Relaxed surfaces of Lu2O3 (Ia-3)

Miller indices refer to the conventional cell with roughly a = 10.4 Å. A slab's termination, or an adsorbate's site, needn't be the most stable one. Unless it was free, the lattice is the bulk crystal's, which may come from another functional.

A (111) slab with NH3 added as an adsorbate (3 H, 48 Lu, 1 N and 72 O atoms), relaxed in r2SCAN with the first 40 atoms held:
124
Lattice="14.6492 0 0 7.3246 12.6866 0 0 0 23.3034" pbc="T T F"
O 14.668 2.032 6.446
O 9.073 11.65 6.447
O 20.2 11.687 6.446
O 3.732 1.893 6.765
O 11.14 2.285 6.765
O 7.096 8.505 6.765
O 7.139 2.181 6.898
O 9.187 5.093 6.898
O 12.655 5.065 6.908
O 5.642 5.41 6.898
O 18.58 8.427 6.909
O 12.707 11.877 6.908
Lu -0.002 -0.001 7.185
Lu 9.167 2.937 7.265
Lu 5.282 3.276 7.265
Lu 7.518 6.471 7.264
Lu 11.339 0.19 7.353
Lu 1.817 2.768 7.353
Lu 8.811 9.725 7.353
Lu 7.222 0.076 7.496
Lu 13.059 3.038 7.48
Lu 10.968 6.216 7.496
Lu 3.778 6.391 7.496
Lu 20.134 9.791 7.481
Lu 10.749 12.541 7.48
Lu 14.326 6.165 7.714
Lu 16.792 9.325 7.714
Lu 12.823 9.88 7.714
O 16.264 7.148 7.783
O 12.705 7.711 7.783
O 14.972 10.511 7.784
O 9.273 0.723 8.081
O 3.312 4.291 8.081
O 9.382 7.669 8.081
O 15.002 4.162 8.239
O 10.751 10.297 8.239
O 18.19 10.911 8.239
O 12.944 0.918 8.517
O 1.646 1.015 8.517
O 7.378 10.751 8.517
O 5.636 3.159 9.376
O 9.084 3.3 9.374
O 7.24 6.22 9.374
O 6.979 0.063 9.615
O 11.102 6.015 9.617
O 3.889 6.606 9.614
O 12.674 3.444 9.754
O 14.353 6.393 9.842
O 16.584 9.232 9.84
O 19.974 9.255 9.756
O 13.01 9.741 9.845
O 11.293 12.671 9.757
Lu 8.916 1.157 10.192
Lu 3.867 4.381 10.19
Lu 9.186 7.145 10.19
Lu 16.437 7.06 10.21
Lu 12.55 7.599 10.245
Lu 14.962 10.703 10.215
Lu 7.32 4.227 10.397
Lu 14.643 4.232 10.404
Lu 10.988 10.568 10.402
Lu 18.309 10.572 10.402
Lu 2.101 0.848 10.586
Lu 5.46 1.31 10.614
Lu 12.86 1.396 10.585
Lu 10.777 4.075 10.603
Lu 5.729 7.299 10.611
Lu 7.007 10.44 10.586
O 14.945 2.064 10.963
O 16.62 5.01 11.044
O 8.962 11.396 10.962
O 16.644 11.888 11.048
O 20.036 11.913 10.962
O 10.676 8.471 11.051
O 10.759 1.846 11.188
O 3.543 2.442 11.191
O 7.666 8.394 11.188
O 7.403 2.237 11.43
O 5.557 5.153 11.427
O 8.999 5.294 11.42
O 12.992 7.426 12.316
O 16.359 7.54 12.276
O 14.588 10.397 12.285
O 14.297 4.295 12.571
O 18.43 10.235 12.565
O 11.222 10.843 12.565
O 5.262 0.787 12.727
O 11.32 4.167 12.707
O 5.373 7.734 12.722
O 1.941 0.745 13.024
O 13.031 1.311 13.026
O 6.997 10.632 13.021
Lu 14.968 2.292 13.088
Lu 9.151 11.261 13.088
Lu 19.827 11.82 13.088
Lu 10.869 2.07 13.306
Lu 3.676 2.24 13.309
Lu 16.245 5.421 13.312
Lu 7.426 8.381 13.306
Lu 11.226 8.589 13.321
Lu 16.483 11.353 13.323
Lu 17.954 8.269 13.448
Lu 7.125 1.983 13.54
Lu 9.352 5.179 13.528
Lu 5.477 5.52 13.537
Lu 12.808 5.62 13.52
Lu 13.157 11.413 13.455
Lu 14.642 8.449 13.599
O 10.714 0.032 13.899
O 9.003 3.044 13.916
O 1.988 3.391 13.909
O 5.458 3.363 13.911
O 7.5 6.276 13.912
O 9.263 9.268 13.9
O 18.157 6.173 14.041
O 10.881 6.567 14.042
O 14.872 12.637 14.046
O 14.676 6.44 14.372
O 12.898 9.488 14.367
O 16.417 9.457 14.352
N 12.844 4.927 15.908
H 13.715 5.455 16
H 12.107 5.469 16.348
H 12.937 4.062 16.425

A (111) slab with NH3 added as an adsorbate (3 H, 48 Lu, 1 N and 72 O atoms), relaxed in r2SCAN with the first 40 atoms held:
124
Lattice="14.6492 0 0 7.3246 12.6866 0 0 0 23.3034" pbc="T T F"
O 14.668 2.032 6.446
O 9.073 11.65 6.447
O 20.2 11.687 6.446
O 3.732 1.893 6.765
O 11.14 2.285 6.765
O 7.096 8.505 6.765
O 7.139 2.181 6.898
O 9.187 5.093 6.898
O 12.655 5.065 6.908
O 5.642 5.41 6.898
O 18.58 8.427 6.909
O 12.707 11.877 6.908
Lu -0.002 -0.001 7.185
Lu 9.167 2.937 7.265
Lu 5.282 3.276 7.265
Lu 7.518 6.471 7.264
Lu 11.339 0.19 7.353
Lu 1.817 2.768 7.353
Lu 8.811 9.725 7.353
Lu 7.222 0.076 7.496
Lu 13.059 3.038 7.48
Lu 10.968 6.216 7.496
Lu 3.778 6.391 7.496
Lu 20.134 9.791 7.481
Lu 10.749 12.541 7.48
Lu 14.326 6.165 7.714
Lu 16.792 9.325 7.714
Lu 12.823 9.88 7.714
O 16.264 7.148 7.783
O 12.705 7.711 7.783
O 14.972 10.511 7.784
O 9.273 0.723 8.081
O 3.312 4.291 8.081
O 9.382 7.669 8.081
O 15.002 4.162 8.239
O 10.751 10.297 8.239
O 18.19 10.911 8.239
O 12.944 0.918 8.517
O 1.646 1.015 8.517
O 7.378 10.751 8.517
O 5.641 3.166 9.374
O 9.09 3.303 9.375
O 7.242 6.222 9.376
O 6.98 0.064 9.615
O 11.102 6.015 9.616
O 3.886 6.605 9.617
O 12.673 3.446 9.753
O 14.349 6.395 9.841
O 16.583 9.231 9.842
O 19.973 9.254 9.756
O 13.01 9.746 9.842
O 11.295 12.667 9.754
Lu 8.916 1.158 10.19
Lu 3.862 4.366 10.201
Lu 9.185 7.145 10.192
Lu 16.437 7.059 10.217
Lu 12.545 7.609 10.217
Lu 14.963 10.706 10.216
Lu 7.322 4.229 10.396
Lu 14.646 4.23 10.399
Lu 10.984 10.574 10.4
Lu 18.309 10.571 10.402
Lu 2.107 0.858 10.592
Lu 5.45 1.318 10.614
Lu 12.86 1.397 10.582
Lu 10.778 4.074 10.61
Lu 5.726 7.296 10.609
Lu 7.007 10.439 10.584
O 14.941 2.068 10.954
O 8.962 11.39 10.958
O 20.035 11.912 10.962
O 16.617 5.012 11.053
O 10.678 8.471 11.052
O 16.646 11.89 11.051
O 10.759 1.849 11.188
O 3.544 2.431 11.194
O 7.666 8.394 11.188
O 7.409 2.242 11.423
O 5.558 5.151 11.427
O 9.007 5.295 11.428
O 13.002 7.447 12.288
O 16.353 7.537 12.289
O 14.597 10.392 12.288
O 14.294 4.3 12.562
O 18.429 10.232 12.567
O 11.22 10.848 12.566
O 5.285 0.787 12.715
O 11.334 4.167 12.722
O 5.372 7.731 12.722
O 1.914 0.739 13.006
O 13.032 1.311 13.023
O 6.995 10.628 13.022
Lu 14.969 2.292 13.079
Lu 9.143 11.263 13.081
Lu 19.828 11.819 13.087
Lu 10.872 2.066 13.305
Lu 16.237 5.412 13.323
Lu 7.424 8.38 13.305
Lu 11.222 8.605 13.324
Lu 16.487 11.351 13.326
Lu 3.684 2.192 13.393
Lu 12.83 5.691 13.447
Lu 13.163 11.422 13.444
Lu 7.136 1.984 13.528
Lu 9.366 5.181 13.537
Lu 5.483 5.517 13.533
Lu 17.957 8.263 13.45
Lu 14.649 8.458 13.618
O 10.717 0.03 13.899
O 9.011 3.047 13.913
O 1.98 3.387 13.924
O 5.483 3.368 13.933
O 7.508 6.276 13.911
O 9.263 9.267 13.903
O 18.158 6.166 14.047
O 10.916 6.565 14.041
O 14.876 12.637 14.056
O 14.628 6.423 14.361
O 12.898 9.498 14.362
O 16.422 9.454 14.362
N 3.759 1.627 15.823
H 2.911 2.091 16.135
H 4.531 2.23 16.095
H 3.847 0.763 16.342

A (111) slab (48 Lu and 72 O atoms), relaxed in r2SCAN with the first 40 atoms held:
120
Lattice="14.6492 0 0 7.3246 12.6866 0 0 0 23.3034" pbc="T T F"
O 14.668 2.032 6.446
O 9.073 11.65 6.447
O 20.2 11.687 6.446
O 3.732 1.893 6.765
O 11.14 2.285 6.765
O 7.096 8.505 6.765
O 7.139 2.181 6.898
O 9.187 5.093 6.898
O 12.655 5.065 6.908
O 5.642 5.41 6.898
O 18.58 8.427 6.909
O 12.707 11.877 6.908
Lu -0.002 -0.001 7.185
Lu 9.167 2.937 7.265
Lu 5.282 3.276 7.265
Lu 7.518 6.471 7.264
Lu 11.339 0.19 7.353
Lu 1.817 2.768 7.353
Lu 8.811 9.725 7.353
Lu 7.222 0.076 7.496
Lu 13.059 3.038 7.48
Lu 10.968 6.216 7.496
Lu 3.778 6.391 7.496
Lu 20.134 9.791 7.481
Lu 10.749 12.541 7.48
Lu 14.326 6.165 7.714
Lu 16.792 9.325 7.714
Lu 12.823 9.88 7.714
O 16.264 7.148 7.783
O 12.705 7.711 7.783
O 14.972 10.511 7.784
O 9.273 0.723 8.081
O 3.312 4.291 8.081
O 9.382 7.669 8.081
O 15.002 4.162 8.239
O 10.751 10.297 8.239
O 18.19 10.911 8.239
O 12.944 0.918 8.517
O 1.646 1.015 8.517
O 7.378 10.751 8.517
O 5.638 3.162 9.376
O 9.087 3.302 9.376
O 7.242 6.219 9.376
O 6.98 0.063 9.615
O 11.101 6.013 9.616
O 3.887 6.607 9.616
O 12.675 3.444 9.756
O 14.349 6.393 9.841
O 16.583 9.231 9.841
O 19.974 9.254 9.756
O 13.009 9.746 9.841
O 11.293 12.671 9.756
Lu 8.917 1.157 10.192
Lu 3.866 4.383 10.192
Lu 9.185 7.143 10.192
Lu 16.434 7.06 10.217
Lu 12.544 7.607 10.217
Lu 14.963 10.703 10.217
Lu 7.323 4.228 10.402
Lu 14.647 4.228 10.402
Lu 10.985 10.571 10.401
Lu 18.31 10.571 10.402
Lu 2.101 0.849 10.586
Lu 5.461 1.312 10.612
Lu 12.86 1.395 10.586
Lu 10.779 4.073 10.611
Lu 5.729 7.298 10.612
Lu 7.007 10.439 10.587
O 14.945 2.063 10.963
O 16.62 5.011 11.048
O 10.677 8.471 11.048
O 8.961 11.396 10.962
O 16.645 11.888 11.048
O 20.036 11.911 10.962
O 10.759 1.848 11.188
O 3.544 2.442 11.188
O 7.666 8.393 11.188
O 7.404 2.236 11.428
O 5.558 5.154 11.428
O 9.008 5.293 11.428
O 13 7.441 12.284
O 16.351 7.538 12.286
O 14.591 10.392 12.286
O 14.292 4.294 12.564
O 18.429 10.231 12.565
O 11.22 10.844 12.564
O 5.263 0.786 12.723
O 11.333 4.164 12.723
O 5.372 7.733 12.723
O 1.941 0.745 13.021
O 13.031 1.308 13.021
O 6.998 10.631 13.02
Lu 14.968 2.291 13.089
Lu 9.147 11.262 13.089
Lu 19.828 11.818 13.089
Lu 10.867 2.064 13.308
Lu 3.677 2.24 13.307
Lu 16.236 5.419 13.323
Lu 7.424 8.379 13.307
Lu 11.222 8.601 13.323
Lu 16.485 11.352 13.323
Lu 17.955 8.266 13.45
Lu 13.159 11.417 13.45
Lu 7.127 1.984 13.539
Lu 9.364 5.179 13.539
Lu 5.478 5.519 13.539
Lu 12.828 5.688 13.451
Lu 14.647 8.457 13.618
O 10.715 0.029 13.895
O 9.004 3.046 13.906
O 1.99 3.391 13.895
O 5.458 3.363 13.906
O 7.506 6.275 13.906
O 9.264 9.265 13.895
O 18.155 6.171 14.038
O 10.914 6.563 14.04
O 14.874 12.637 14.039
O 14.627 6.424 14.358
O 12.897 9.492 14.357
O 16.419 9.455 14.357
